Relaxed structures from a DFT study of Ti on Ga's site at the prismatic stacking fault on (11-20) in GaN (P63mc)

They can include metastable forms and reference structures, such as a clean host or a free molecule. Learned potentials proposed many of the starting structures, and made any amorphous part.

A guest at one site (Ga119N120Ti, charge +1), relaxed in r2SCAN:
240
Lattice="10.3685 0 0 0 11.0286 0 -2.5921 0 24.0629" pbc="T T T"
Ga 0.001 0.919 0.729
N 3.232 0.919 0.731
Ga 5.185 0.919 0.73
N 8.417 0.92 0.731
N 0.64 4.596 0.731
Ga 2.593 4.597 0.729
N 5.824 4.596 0.731
Ga 7.777 4.597 0.73
Ga 0.001 6.433 0.73
N 3.232 6.434 0.731
Ga 5.185 6.434 0.73
N 8.416 6.434 0.731
N 0.64 10.11 0.731
Ga 2.593 10.111 0.73
N 5.824 10.11 0.732
Ga 7.777 10.111 0.73
N 0.64 1.839 2.323
Ga 2.592 1.84 2.317
N 5.824 1.839 2.323
Ga 7.777 1.84 2.319
Ga 0 3.676 2.319
N 3.232 3.677 2.323
Ga 5.185 3.677 2.319
N 8.416 3.677 2.323
N 0.639 7.353 2.323
Ga 2.592 7.354 2.319
N 5.824 7.353 2.323
Ga 7.777 7.354 2.32
Ga 0 9.19 2.319
N 3.232 9.191 2.324
Ga 5.185 9.19 2.319
N 8.416 9.192 2.324
Ga -0.002 0.918 3.907
N 3.231 0.92 3.913
Ga 5.184 0.919 3.907
N 8.415 0.921 3.915
N 0.638 4.595 3.915
Ga 2.591 4.599 3.908
N 5.823 4.595 3.914
Ga 7.776 4.598 3.909
Ga -0.001 6.432 3.909
N 3.23 6.436 3.915
Ga 5.184 6.433 3.909
N 8.414 6.436 3.915
N 0.638 10.109 3.915
Ga 2.591 10.112 3.908
N 5.822 10.11 3.915
Ga 7.775 10.112 3.909
N 0.637 1.836 5.507
Ga 2.59 1.845 5.492
N 5.821 1.837 5.506
Ga 7.775 1.844 5.498
Ga -0.002 3.675 5.5
N 3.229 3.681 5.507
Ga 5.183 3.676 5.499
N 8.413 3.68 5.508
N 0.636 7.349 5.509
Ga 2.589 7.356 5.499
N 5.821 7.351 5.508
Ga 7.774 7.356 5.501
Ga -0.004 9.186 5.498
N 3.228 9.194 5.509
Ga 5.182 9.187 5.498
N 8.412 9.195 5.508
Ga -0.01 0.906 7.079
N 3.228 0.925 7.092
Ga 5.18 0.908 7.08
N 8.41 0.927 7.099
N 0.636 4.587 7.099
Ga 2.586 4.612 7.083
N 5.82 4.59 7.097
Ga 7.771 4.609 7.086
Ga -0.008 6.421 7.086
N 3.227 6.446 7.1
Ga 5.179 6.424 7.086
N 8.411 6.443 7.099
N 0.632 10.101 7.101
Ga 2.581 10.123 7.079
N 5.816 10.103 7.099
Ga 7.767 10.122 7.084
N 0.646 1.83 8.679
N 5.83 1.838 8.674
Ga 2.585 1.871 8.653
Ga 7.777 1.863 8.683
Ga -0.004 3.662 8.69
N 3.238 3.683 8.678
Ga 5.184 3.667 8.687
N 8.422 3.683 8.68
N 0.643 7.347 8.683
N 5.825 7.35 8.683
Ga 2.586 7.364 8.691
Ga 7.77 7.366 8.691
Ga -0.016 9.162 8.678
N 3.236 9.202 8.686
Ga 5.184 9.17 8.684
N 8.411 9.197 8.683
Ga -0.01 0.917 10.216
Ga 5.213 0.943 10.229
N 3.241 1.015 10.249
N 0.652 4.534 10.25
N 5.836 4.538 10.248
Ga 2.592 4.583 10.237
Ga 7.778 4.582 10.241
Ga -0.002 6.444 10.241
Ga 5.186 6.447 10.242
N 8.426 6.491 10.249
N 0.64 10.049 10.247
Ga 2.573 10.08 10.219
N 5.819 10.062 10.248
Ga 7.773 10.094 10.239
N 8.427 0.978 10.251
N 3.243 6.491 10.251
Ti 2.613 0.923 12.076
Ga 7.779 0.938 12.099
N 0.703 0.964 12.098
N 5.825 0.98 12.094
N 3.244 4.528 12.091
N 8.428 4.538 12.092
Ga -0.001 4.582 12.096
Ga 5.19 4.581 12.096
Ga 2.589 6.445 12.096
Ga 7.776 6.447 12.097
N 0.649 6.49 12.093
N 5.833 6.49 12.093
Ga -0.018 10.049 12.089
N 3.221 10.085 12.108
Ga 5.21 10.097 12.1
N 8.42 10.054 12.093
Ga 7.778 3.664 13.649
Ga 5.18 7.365 13.649
N 3.242 1.828 13.663
N 8.426 1.83 13.657
Ga -0.004 1.859 13.672
Ga 5.204 1.868 13.667
N 0.644 3.676 13.659
Ga 2.586 3.679 13.658
N 5.831 3.686 13.662
N 8.415 7.348 13.66
Ga -0.01 7.359 13.653
N 3.233 7.354 13.654
N 0.636 9.193 13.66
Ga 2.574 9.163 13.681
N 5.817 9.198 13.659
Ga 7.768 9.168 13.655
N 0.635 0.923 15.247
N 5.819 0.927 15.246
N 3.228 4.59 15.244
N 8.411 4.587 15.243
N 0.634 6.44 15.243
N 5.816 6.444 15.243
N 3.225 10.103 15.25
N 8.406 10.1 15.242
Ga 2.582 0.903 15.282
Ga 7.772 0.906 15.258
Ga -0.009 4.607 15.257
Ga 5.181 4.61 15.256
Ga 2.584 6.426 15.255
Ga 7.768 6.422 15.254
Ga -0.015 10.117 15.259
Ga 5.178 10.121 15.259
Ga -0.005 1.843 16.849
N 3.23 1.838 16.839
Ga 5.184 1.844 16.847
N 8.412 1.835 16.833
N 0.636 3.679 16.834
Ga 2.589 3.677 16.845
N 5.82 3.681 16.834
Ga 7.774 3.675 16.842
N 3.227 7.35 16.833
N 8.411 7.349 16.833
Ga -0.005 7.353 16.843
Ga 5.181 7.355 16.843
N 0.634 9.193 16.833
N 5.819 9.194 16.834
Ga 7.772 9.185 16.845
Ga 2.587 9.185 16.852
N 0.638 0.92 18.428
Ga 2.59 0.918 18.441
N 5.822 0.921 18.428
Ga 7.775 0.917 18.435
N -1.955 4.594 18.427
Ga -0.002 4.597 18.434
N 3.23 4.595 18.428
Ga 5.183 4.598 18.435
N 0.637 6.435 18.427
Ga 2.59 6.432 18.435
N 5.821 6.436 18.427
Ga 7.775 6.432 18.434
N -1.955 10.108 18.427
Ga -0.003 10.11 18.435
N 3.229 10.109 18.429
Ga 5.183 10.112 18.435
N -1.953 1.838 20.019
Ga -0.001 1.84 20.025
N 3.232 1.839 20.021
Ga 5.185 1.84 20.025
N 0.639 3.677 20.019
Ga 2.592 3.677 20.025
N 5.823 3.677 20.019
Ga 7.776 3.676 20.024
N -1.953 7.352 20.018
Ga -0.001 7.353 20.024
N 3.231 7.353 20.019
Ga 5.184 7.354 20.024
N 0.639 9.191 20.019
Ga 2.592 9.19 20.026
N 5.823 9.191 20.019
Ga 7.776 9.19 20.024
N 0.64 0.919 21.611
Ga 2.593 0.919 21.615
N 5.824 0.919 21.611
Ga 7.777 0.919 21.614
N -1.952 4.596 21.611
Ga 0 4.596 21.614
N 3.232 4.596 21.611
Ga 5.185 4.597 21.614
N 0.64 6.434 21.611
Ga 2.593 6.433 21.614
N 5.824 6.434 21.611
Ga 7.777 6.433 21.614
N -1.952 10.11 21.611
Ga 0 10.11 21.614
N 3.232 10.11 21.612
Ga 5.185 10.111 21.614
N -1.952 1.839 23.202
Ga 0.001 1.839 23.203
N 3.233 1.839 23.203
Ga 5.185 1.839 23.204
N 0.64 3.677 23.202
Ga 2.593 3.677 23.203
N 5.825 3.677 23.203
Ga 7.777 3.676 23.203
N -1.952 7.353 23.202
Ga 0.001 7.353 23.203
N 3.232 7.353 23.202
Ga 5.185 7.354 23.203
N 0.64 9.191 23.203
Ga 2.593 9.19 23.204
N 5.825 9.191 23.203
Ga 7.777 9.19 23.203

A guest at one site (Ga119N120Ti, charge +1), relaxed in r2SCAN:
240
Lattice="10.3685 0 0 0 11.0286 0 -2.5921 0 24.0629" pbc="T T T"
Ga 0.001 0.919 0.732
N 3.232 0.919 0.731
Ga 5.185 0.919 0.732
N 8.417 0.919 0.731
N 0.64 4.596 0.731
Ga 2.593 4.596 0.732
N 5.825 4.596 0.731
Ga 7.777 4.596 0.732
Ga 0.001 6.433 0.732
N 3.232 6.434 0.731
Ga 5.185 6.433 0.732
N 8.417 6.434 0.731
N 0.64 10.11 0.731
Ga 2.593 10.11 0.732
N 5.824 10.11 0.731
Ga 7.777 10.111 0.732
N 0.64 1.838 2.323
Ga 2.593 1.839 2.322
N 5.824 1.838 2.323
Ga 7.777 1.839 2.322
Ga 0.001 3.676 2.321
N 3.232 3.677 2.322
Ga 5.185 3.676 2.321
N 8.416 3.677 2.323
N 0.64 7.352 2.323
Ga 2.593 7.354 2.322
N 5.824 7.352 2.323
Ga 7.777 7.354 2.322
Ga 0.001 9.19 2.322
N 3.232 9.191 2.323
Ga 5.185 9.19 2.322
N 8.416 9.191 2.323
Ga 0 0.917 3.911
N 3.232 0.92 3.915
Ga 5.185 0.917 3.911
N 8.416 0.92 3.915
N 0.639 4.594 3.914
Ga 2.592 4.597 3.91
N 5.824 4.594 3.914
Ga 7.777 4.597 3.911
Ga 0 6.432 3.911
N 3.231 6.435 3.916
Ga 5.185 6.432 3.911
N 8.416 6.435 3.915
N 0.639 10.108 3.915
Ga 2.592 10.111 3.911
N 5.824 10.108 3.915
Ga 7.777 10.111 3.911
N 0.639 1.835 5.508
Ga 2.592 1.84 5.501
N 5.823 1.835 5.507
Ga 7.776 1.841 5.502
Ga -0.001 3.673 5.5
N 3.231 3.678 5.506
Ga 5.185 3.672 5.5
N 8.415 3.679 5.507
N 0.639 7.35 5.508
N 5.822 7.349 5.508
Ga 2.591 7.356 5.502
Ga 7.776 7.356 5.502
Ga -0.001 9.188 5.502
N 3.231 9.193 5.508
Ga 5.184 9.187 5.502
N 8.415 9.193 5.508
Ga -0.005 0.907 7.086
N 3.229 0.927 7.099
Ga 5.18 0.906 7.086
N 8.414 0.927 7.099
N 0.637 4.588 7.098
Ga 2.586 4.607 7.079
N 5.821 4.587 7.098
Ga 7.772 4.607 7.085
Ga -0.006 6.422 7.085
N 3.228 6.441 7.102
Ga 5.18 6.421 7.086
N 8.412 6.442 7.1
N 0.637 10.102 7.099
Ga 2.587 10.122 7.086
N 5.821 10.101 7.099
Ga 7.772 10.121 7.087
N 0.646 1.834 8.681
N 5.831 1.832 8.68
Ga 2.589 1.855 8.687
Ga 7.775 1.855 8.688
Ga -0.004 3.655 8.684
N 3.24 3.681 8.676
Ga 5.184 3.654 8.683
N 8.422 3.681 8.68
N 0.646 7.349 8.68
N 5.828 7.347 8.681
Ga 2.588 7.374 8.685
Ga 7.773 7.372 8.687
Ga -0.004 9.175 8.688
N 3.239 9.193 8.68
Ga 5.184 9.174 8.688
N 8.422 9.194 8.681
Ga 0 0.931 10.235
Ga 5.189 0.931 10.234
N 3.247 0.976 10.246
N 8.429 0.976 10.248
N 0.654 4.543 10.244
N 5.835 4.537 10.245
Ga 2.586 4.602 10.203
Ga 7.781 4.581 10.234
Ga 5.193 6.449 10.237
Ga -0.006 6.456 10.232
N 8.423 6.489 10.249
N 0.653 10.053 10.248
Ga 2.595 10.093 10.232
N 5.837 10.052 10.248
Ga 7.779 10.094 10.238
N 3.243 6.488 10.257
Ga 2.589 0.917 12.078
Ga 7.781 0.932 12.09
N 0.653 0.977 12.092
N 5.836 0.975 12.091
N 3.238 4.505 12.091
N 8.428 4.536 12.094
Ga -0.008 4.589 12.077
Ga 5.22 4.578 12.087
N 0.644 6.491 12.092
Ga 2.575 6.491 12.081
N 5.83 6.482 12.095
Ga 7.779 6.452 12.094
Ga -0.001 10.089 12.09
N 3.244 10.053 12.093
Ga 5.189 10.092 12.092
N 8.427 10.054 12.093
Ga -0.013 1.832 13.647
Ga 5.209 1.843 13.649
Ti 2.606 3.662 13.646
Ga 7.777 3.658 13.649
Ga -0.012 7.376 13.648
Ga 5.182 7.373 13.646
Ga 2.585 9.179 13.647
Ga 7.771 9.176 13.646
N 3.233 1.839 13.659
N 8.42 1.835 13.661
N 0.673 3.684 13.656
N 5.821 3.679 13.663
N 3.234 7.346 13.654
N 8.415 7.348 13.659
N 0.642 9.196 13.659
N 5.825 9.195 13.659
N 0.632 0.928 15.245
N 5.815 0.926 15.245
N 3.224 4.589 15.235
N 8.41 4.587 15.242
N 0.632 6.444 15.242
N 5.815 6.445 15.243
N 3.226 10.102 15.242
N 8.408 10.101 15.243
Ga 2.576 0.892 15.275
Ga 7.77 0.905 15.255
Ga -0.017 4.62 15.272
Ga 5.204 4.614 15.261
Ga 7.77 6.429 15.251
Ga 2.577 6.453 15.254
Ga -0.012 10.116 15.251
Ga 5.179 10.116 15.251
Ga -0.009 1.839 16.845
N 3.227 1.837 16.835
Ga 5.183 1.839 16.844
N 8.409 1.836 16.834
N 0.634 3.68 16.834
N 5.817 3.68 16.835
Ga 7.774 3.672 16.845
N 8.41 7.35 16.833
Ga -0.007 7.36 16.846
N 3.228 7.351 16.833
Ga 5.183 7.359 16.844
N 0.635 9.195 16.833
Ga 2.586 9.191 16.845
N 5.818 9.195 16.834
Ga 7.772 9.189 16.841
Ga 2.582 3.666 16.866
N 0.636 0.922 18.427
Ga 2.588 0.916 18.441
N 5.82 0.922 18.427
Ga 7.773 0.917 18.436
N -1.957 4.595 18.427
Ga -0.006 4.6 18.44
N 3.229 4.597 18.426
Ga 5.184 4.6 18.438
N 0.635 6.436 18.426
Ga 2.587 6.435 18.436
N 5.82 6.436 18.427
Ga 7.773 6.434 18.434
N -1.957 10.109 18.427
Ga -0.004 10.112 18.435
N 3.229 10.109 18.427
Ga 5.182 10.111 18.435
N -1.955 1.839 20.019
Ga -0.002 1.839 20.026
N 3.23 1.84 20.019
Ga 5.183 1.839 20.026
N 0.638 3.677 20.018
Ga 2.59 3.676 20.03
N 5.821 3.677 20.019
Ga 7.775 3.676 20.027
N -1.955 7.353 20.018
Ga -0.002 7.355 20.026
N 3.23 7.353 20.017
Ga 5.183 7.355 20.026
N 0.638 9.192 20.018
Ga 2.59 9.191 20.026
N 5.822 9.192 20.018
Ga 7.775 9.191 20.025
N 0.639 0.92 21.61
Ga 2.592 0.919 21.617
N 5.823 0.92 21.611
Ga 7.776 0.919 21.616
N -1.953 4.596 21.61
Ga -0.001 4.597 21.616
N 3.231 4.597 21.61
Ga 5.185 4.597 21.616
N 0.639 6.434 21.61
Ga 2.592 6.434 21.616
N 5.823 6.434 21.61
Ga 7.776 6.434 21.615
N -1.953 10.11 21.61
Ga -0.001 10.111 21.616
N 3.231 10.11 21.61
Ga 5.184 10.111 21.616
N -1.952 1.839 23.202
Ga 0 1.839 23.206
N 3.232 1.839 23.202
Ga 5.185 1.839 23.206
N 0.64 3.677 23.202
Ga 2.593 3.676 23.206
N 5.824 3.677 23.202
Ga 7.777 3.676 23.205
N -1.952 7.353 23.202
Ga 0 7.354 23.206
N 3.232 7.353 23.202
Ga 5.185 7.354 23.206
N 0.64 9.191 23.202
Ga 2.593 9.191 23.205
N 5.824 9.191 23.202
Ga 7.777 9.191 23.205

A guest at one site (Ga119N120Ti, charge +1), relaxed in r2SCAN:
240
Lattice="10.3685 0 0 0 11.0286 0 -2.5921 0 24.0629" pbc="T T T"
Ga 0 0.919 0.734
N 3.231 0.919 0.731
Ga 5.184 0.919 0.735
N 8.415 0.919 0.731
N 0.639 4.596 0.731
Ga 2.592 4.596 0.734
N 5.823 4.596 0.731
Ga 7.776 4.596 0.735
Ga 0 6.433 0.734
N 3.231 6.434 0.731
Ga 5.184 6.433 0.734
N 8.415 6.434 0.731
N 0.639 10.11 0.731
Ga 2.592 10.11 0.734
N 5.823 10.11 0.731
Ga 7.776 10.11 0.734
N 0.64 1.838 2.323
Ga 2.592 1.839 2.324
N 5.824 1.838 2.323
Ga 7.777 1.839 2.324
Ga 0 3.676 2.324
N 3.232 3.677 2.323
Ga 5.185 3.676 2.324
N 8.416 3.677 2.323
N 0.64 7.352 2.323
Ga 2.592 7.353 2.324
N 5.824 7.353 2.323
Ga 7.777 7.353 2.324
Ga 0 9.19 2.324
N 3.232 9.191 2.323
Ga 5.185 9.19 2.324
N 8.416 9.191 2.323
Ga 0 0.918 3.913
N 3.232 0.92 3.914
Ga 5.185 0.918 3.913
N 8.416 0.92 3.914
N 0.64 4.594 3.914
Ga 2.592 4.597 3.913
N 5.824 4.594 3.914
Ga 7.777 4.597 3.913
Ga 0 6.432 3.913
N 3.232 6.434 3.914
Ga 5.185 6.432 3.913
N 8.416 6.435 3.914
N 0.64 10.109 3.914
Ga 2.592 10.111 3.913
N 5.824 10.109 3.914
Ga 7.777 10.111 3.913
N 0.639 1.835 5.507
Ga 2.592 1.841 5.502
N 5.823 1.836 5.507
Ga 7.777 1.842 5.503
Ga 0 3.673 5.503
N 3.231 3.679 5.507
Ga 5.185 3.673 5.503
N 8.416 3.679 5.507
N 0.639 7.35 5.507
N 5.823 7.35 5.507
Ga 2.592 7.355 5.503
Ga 7.777 7.356 5.504
Ga 0 9.187 5.503
N 3.231 9.193 5.507
Ga 5.185 9.187 5.503
N 8.416 9.193 5.507
Ga -0.004 0.907 7.086
N 3.23 0.926 7.098
Ga 5.181 0.907 7.087
N 8.414 0.927 7.098
N 0.638 4.587 7.098
Ga 2.588 4.607 7.087
N 5.822 4.587 7.098
Ga 7.773 4.607 7.088
Ga -0.004 6.421 7.088
N 3.23 6.441 7.098
Ga 5.181 6.421 7.088
N 8.415 6.441 7.098
N 0.638 10.102 7.099
Ga 2.588 10.121 7.086
N 5.822 10.102 7.098
Ga 7.773 10.121 7.088
N 0.647 1.834 8.679
N 5.832 1.834 8.678
Ga 2.59 1.859 8.684
Ga 7.776 1.858 8.687
Ga -0.001 3.659 8.689
N 3.24 3.681 8.679
Ga 5.184 3.659 8.688
N 8.424 3.681 8.68
N 0.648 7.348 8.68
N 5.832 7.348 8.68
Ga 2.592 7.369 8.688
Ga 7.776 7.37 8.689
Ga -0.001 9.171 8.687
N 3.241 9.193 8.678
Ga 5.185 9.171 8.687
N 8.424 9.195 8.68
Ga 0.001 0.932 10.23
Ga 5.192 0.933 10.231
N 3.249 0.975 10.242
N 8.43 0.975 10.247
N 0.654 4.539 10.247
N 5.839 4.539 10.247
Ga 2.595 4.581 10.233
Ga 7.781 4.581 10.236
Ga 0.004 6.449 10.235
Ga 5.19 6.448 10.236
N 3.247 6.488 10.248
N 8.431 6.49 10.248
N 0.655 10.053 10.247
Ga 2.596 10.091 10.229
N 5.838 10.054 10.247
Ga 7.78 10.094 10.234
Ga 2.588 0.93 12.066
Ga 7.781 0.932 12.088
N 0.653 0.975 12.091
N 5.836 0.974 12.091
N 3.248 4.536 12.091
N 8.429 4.539 12.093
Ga 0 4.585 12.087
Ga 5.191 4.583 12.088
Ga 2.594 6.448 12.086
Ga 7.779 6.449 12.09
N 0.654 6.491 12.092
N 5.837 6.49 12.092
Ga -0.002 10.09 12.085
N 3.245 10.059 12.092
Ga 5.19 10.093 12.087
N 8.427 10.055 12.093
Ga -0.013 1.871 13.619
Ga 5.206 1.863 13.634
Ga 2.58 3.688 13.64
Ga 7.774 3.664 13.644
Ga -0.009 7.364 13.642
Ga 5.183 7.366 13.642
Ga 2.578 9.154 13.616
Ga 7.773 9.17 13.639
N 3.229 1.828 13.665
N 8.421 1.832 13.662
N 0.642 3.684 13.661
N 5.825 3.684 13.661
N 3.236 7.346 13.66
N 8.418 7.348 13.66
N 0.642 9.195 13.658
N 5.824 9.196 13.659
N 0.674 0.928 15.244
Ti 2.604 0.912 15.248
N 5.808 0.929 15.243
Ga 7.771 0.909 15.247
Ga -0.015 4.612 15.248
N 3.224 4.588 15.244
Ga 5.178 4.61 15.248
N 8.406 4.588 15.243
N 0.631 6.443 15.243
Ga 2.58 6.428 15.247
N 5.815 6.442 15.243
Ga 7.766 6.425 15.247
Ga -0.016 10.096 15.247
N 3.216 10.115 15.243
Ga 5.203 10.111 15.247
N 8.41 10.105 15.243
N 3.217 1.83 16.827
Ga 5.207 1.847 16.848
N 8.41 1.834 16.831
N 0.631 3.682 16.834
Ga 2.577 3.705 16.843
N 5.814 3.681 16.834
Ga 7.772 3.68 16.838
Ga -0.011 7.349 16.839
N 3.225 7.349 16.832
Ga 5.181 7.351 16.838
N 8.407 7.35 16.833
N 0.631 9.194 16.834
N 5.814 9.195 16.833
Ga 7.772 9.186 16.842
Ga -0.014 1.854 16.86
Ga 2.577 9.17 16.862
N 0.632 0.92 18.428
N 5.815 0.921 18.428
Ga 7.773 0.916 18.437
N -1.96 4.594 18.427
Ga -0.009 4.601 18.439
N 3.227 4.594 18.428
Ga 5.182 4.599 18.437
N 0.634 6.436 18.427
Ga 2.585 6.434 18.437
N 5.817 6.436 18.427
Ga 7.77 6.434 18.434
N -1.961 10.108 18.427
Ga -0.011 10.108 18.437
N 3.226 10.108 18.428
Ga 5.182 10.109 18.436
Ga 2.578 0.907 18.463
N -1.959 1.838 20.018
Ga -0.008 1.842 20.033
N 3.228 1.84 20.019
Ga 5.183 1.841 20.03
N 0.634 3.677 20.018
Ga 2.586 3.678 20.029
N 5.818 3.677 20.019
Ga 7.772 3.677 20.027
N -1.958 7.352 20.018
Ga -0.005 7.353 20.027
N 3.228 7.352 20.019
Ga 5.181 7.353 20.027
N 0.635 9.192 20.018
Ga 2.587 9.186 20.033
N 5.819 9.192 20.018
Ga 7.772 9.189 20.028
N 0.637 0.919 21.611
Ga 2.589 0.918 21.623
N 5.82 0.919 21.611
Ga 7.773 0.918 21.618
N -1.956 4.595 21.61
Ga -0.004 4.597 21.619
N 3.229 4.595 21.61
Ga 5.182 4.597 21.618
N 0.637 6.434 21.61
Ga 2.589 6.433 21.618
N 5.821 6.434 21.61
Ga 7.774 6.433 21.617
N -1.956 10.11 21.61
Ga -0.004 10.11 21.618
N 3.229 10.11 21.611
Ga 5.182 10.11 21.618
N -1.954 1.839 23.202
Ga -0.002 1.839 23.209
N 3.23 1.839 23.202
Ga 5.184 1.839 23.208
N 0.638 3.676 23.202
Ga 2.591 3.677 23.208
N 5.822 3.677 23.202
Ga 7.775 3.676 23.207
N -1.954 7.353 23.202
Ga -0.002 7.353 23.208
N 3.23 7.353 23.202
Ga 5.183 7.353 23.208
N 0.638 9.191 23.202
Ga 2.591 9.19 23.209
N 5.822 9.191 23.202
Ga 7.775 9.19 23.208

A guest at one site (Ga119N120Ti, charge +1), relaxed in r2SCAN:
240
Lattice="10.3685 0 0 0 11.0286 0 -2.5921 0 24.0629" pbc="T T T"
Ga -0.001 0.918 0.737
N 3.231 0.919 0.731
Ga 5.183 0.918 0.738
N 8.415 0.919 0.731
N 0.638 4.596 0.731
Ga 2.591 4.597 0.738
N 5.823 4.596 0.731
Ga 7.776 4.597 0.737
Ga -0.001 6.433 0.737
N 3.23 6.434 0.731
Ga 5.183 6.434 0.737
N 8.415 6.434 0.731
N 0.638 10.11 0.731
Ga 2.591 10.11 0.737
N 5.823 10.11 0.731
Ga 7.776 10.11 0.737
N 0.639 1.838 2.323
Ga 2.592 1.839 2.326
N 5.824 1.838 2.323
Ga 7.777 1.839 2.326
Ga 0 3.676 2.327
N 3.232 3.677 2.323
Ga 5.185 3.676 2.327
N 8.416 3.677 2.323
N 0.639 7.352 2.323
Ga 2.592 7.354 2.326
N 5.824 7.353 2.323
Ga 7.777 7.354 2.327
Ga 0 9.19 2.326
N 3.232 9.191 2.323
Ga 5.185 9.19 2.326
N 8.416 9.191 2.323
Ga 0.001 0.918 3.916
N 3.232 0.92 3.915
Ga 5.185 0.918 3.916
N 8.416 0.921 3.915
N 0.64 4.594 3.915
Ga 2.593 4.597 3.916
N 5.824 4.595 3.915
Ga 7.777 4.597 3.916
Ga 0.001 6.432 3.916
N 3.232 6.435 3.915
Ga 5.185 6.432 3.916
N 8.416 6.435 3.915
N 0.64 10.109 3.915
Ga 2.593 10.111 3.916
N 5.824 10.109 3.915
Ga 7.777 10.112 3.916
N 0.64 1.836 5.508
Ga 2.593 1.842 5.506
N 5.824 1.836 5.508
Ga 7.778 1.842 5.506
Ga 0.001 3.673 5.506
N 3.232 3.679 5.508
Ga 5.186 3.673 5.506
N 8.416 3.679 5.508
N 0.64 7.35 5.508
N 5.824 7.35 5.508
Ga 2.593 7.356 5.506
Ga 7.778 7.356 5.506
Ga 0.001 9.188 5.506
N 3.232 9.194 5.508
Ga 5.185 9.188 5.506
N 8.417 9.194 5.508
Ga -0.002 0.907 7.09
N 3.232 0.927 7.099
Ga 5.182 0.907 7.09
N 8.416 0.927 7.099
N 0.639 4.588 7.099
Ga 2.59 4.607 7.09
N 5.824 4.588 7.099
Ga 7.774 4.607 7.09
Ga -0.002 6.422 7.09
N 3.232 6.441 7.099
Ga 5.182 6.422 7.09
N 8.416 6.441 7.099
N 0.64 10.102 7.099
Ga 2.59 10.122 7.09
N 5.824 10.102 7.099
Ga 7.774 10.122 7.09
N 0.649 1.834 8.68
N 5.834 1.834 8.68
Ga 2.593 1.857 8.69
Ga 7.778 1.857 8.691
Ga 0.001 3.657 8.69
N 3.241 3.681 8.68
Ga 5.185 3.657 8.69
N 8.426 3.681 8.68
N 0.649 7.348 8.68
N 5.834 7.348 8.68
Ga 2.593 7.372 8.69
Ga 7.778 7.372 8.69
Ga 0.001 9.173 8.69
N 3.242 9.195 8.679
Ga 5.186 9.172 8.69
N 8.426 9.195 8.68
Ga 0.006 0.933 10.236
Ga 5.191 0.933 10.236
N 3.249 0.975 10.247
N 8.433 0.975 10.248
N 0.657 4.539 10.247
N 5.84 4.54 10.247
Ga 2.597 4.584 10.234
Ga 7.782 4.582 10.236
Ga 0.005 6.45 10.236
Ga 5.191 6.449 10.236
N 3.248 6.49 10.248
N 8.432 6.49 10.248
N 0.657 10.053 10.248
Ga 2.598 10.094 10.235
N 5.841 10.053 10.248
Ga 7.783 10.094 10.237
Ga 2.596 0.929 12.084
Ga 7.781 0.932 12.088
N 0.656 0.976 12.093
N 5.839 0.975 12.093
N 3.249 4.545 12.094
N 8.43 4.54 12.094
Ga 0 4.583 12.085
Ga 5.192 4.583 12.087
N 0.654 6.489 12.093
Ga 2.594 6.452 12.087
N 5.839 6.489 12.093
Ga 7.781 6.45 12.089
Ga 0.004 10.094 12.089
N 3.248 10.053 12.092
Ga 5.19 10.094 12.089
N 8.431 10.054 12.093
Ga -0.009 1.853 13.636
Ga 5.184 1.854 13.638
Ga 2.579 3.645 13.61
Ga 7.774 3.656 13.637
Ga -0.008 7.376 13.635
Ga 5.184 7.374 13.637
Ga 2.587 9.173 13.636
Ga 7.772 9.174 13.64
N 3.237 1.832 13.66
N 8.418 1.833 13.66
N 0.643 3.681 13.659
N 5.826 3.681 13.66
N 3.238 7.347 13.66
N 8.419 7.348 13.661
N 0.645 9.197 13.66
N 5.828 9.196 13.66
N 0.631 0.927 15.242
Ga 2.575 0.889 15.22
N 5.814 0.927 15.243
Ga 7.77 0.905 15.241
Ga -0.017 4.62 15.222
Ga 5.204 4.612 15.236
N 8.41 4.586 15.245
N 0.631 6.444 15.243
N 5.814 6.443 15.243
Ga 7.77 6.428 15.244
Ga 2.575 6.453 15.24
Ga -0.013 10.115 15.243
N 3.226 10.1 15.244
Ga 5.179 10.117 15.244
N 8.407 10.102 15.243
N 3.218 4.582 15.254
Ga -0.014 1.815 16.835
N 3.217 1.844 16.833
Ga 5.206 1.83 16.835
N 8.41 1.838 16.834
N 0.672 3.68 16.833
Ti 2.605 3.674 16.835
N 5.808 3.68 16.834
Ga 7.775 3.674 16.835
N 8.406 7.35 16.834
Ga -0.012 7.36 16.835
N 3.224 7.351 16.834
Ga 5.181 7.359 16.835
N 0.631 9.195 16.834
Ga 2.583 9.193 16.835
N 5.815 9.194 16.834
Ga 7.769 9.191 16.835
N 0.631 0.92 18.428
N 5.814 0.921 18.428
Ga 7.772 0.916 18.434
N -1.958 4.593 18.425
N 3.218 4.589 18.417
Ga 5.206 4.602 18.439
N 0.631 6.437 18.427
N 5.814 6.436 18.427
Ga 7.772 6.438 18.43
Ga 2.577 6.464 18.434
N -1.961 10.109 18.427
Ga -0.01 10.104 18.432
N 3.225 10.108 18.427
Ga 5.181 10.107 18.431
Ga 2.578 0.9 18.455
Ga -0.014 4.61 18.452
N -1.961 1.838 20.019
Ga -0.011 1.835 20.03
N 3.226 1.838 20.019
Ga 5.182 1.836 20.028
N 0.633 3.677 20.02
N 5.815 3.677 20.019
Ga 7.773 3.674 20.029
N -1.96 7.352 20.018
Ga -0.009 7.357 20.03
N 3.227 7.351 20.019
Ga 5.182 7.355 20.029
N 0.634 9.192 20.019
Ga 2.586 9.192 20.029
N 5.817 9.192 20.019
Ga 7.771 9.192 20.026
Ga 2.579 3.665 20.053
N 0.635 0.92 21.61
Ga 2.587 0.915 21.625
N 5.819 0.92 21.611
Ga 7.772 0.917 21.62
N -1.958 4.595 21.61
Ga -0.007 4.599 21.624
N 3.228 4.597 21.61
Ga 5.183 4.598 21.622
N 0.634 6.434 21.61
Ga 2.586 6.435 21.621
N 5.819 6.434 21.611
Ga 7.772 6.435 21.618
N -1.957 10.109 21.611
Ga -0.005 10.11 21.619
N 3.228 10.109 21.611
Ga 5.182 10.11 21.618
N -1.956 1.839 23.202
Ga -0.003 1.838 23.21
N 3.229 1.839 23.203
Ga 5.183 1.839 23.21
N 0.637 3.676 23.202
Ga 2.589 3.675 23.214
N 5.821 3.676 23.202
Ga 7.774 3.676 23.21
N -1.955 7.353 23.202
Ga -0.003 7.354 23.21
N 3.229 7.352 23.202
Ga 5.183 7.354 23.21
N 0.637 9.191 23.202
Ga 2.59 9.19 23.21
N 5.821 9.191 23.202
Ga 7.774 9.19 23.209
